Relaxed crystal structures

MgCr2S4 (Fd-3m), relaxed in r2SCANh:
{"group": "Fd-3m", "origin": 2, "cell": {"a": 10.177}, "sites": [["Mg", "8a", 0.125, 0.125, 0.125], ["Cr", "16d", 0.5, 0.5, 0.5], ["S", "32e", 0.2625, 0.2625, 0.2625]]}

EuGd3S4 (Pmmm), relaxed in r2SCAN:
{"group": "Pmmm", "cell": {"a": 3.982, "b": 5.64, "c": 8.003}, "sites": [["Eu", "1a", 0, 0, 0], ["Gd", "1c", 0, 0, 0.5], ["Gd", "2t", 0.5, 0.5, 0.2531], ["S", "1e", 0, 0.5, 0], ["S", "1g", 0, 0.5, 0.5], ["S", "2s", 0.5, 0, 0.2561]]}

EuGd3S4 (R-3m), relaxed in r2SCAN:
{"group": "R-3m", "cell": {"a": 3.993, "c": 39.172}, "sites": [["Eu", "3a", 0, 0, 0], ["Gd", "3b", 0, 0, 0.5], ["Gd", "6c", 0, 0, 0.2477], ["S", "6c", 0, 0, 0.3777], ["S", "6c", 0, 0, 0.1259]]}
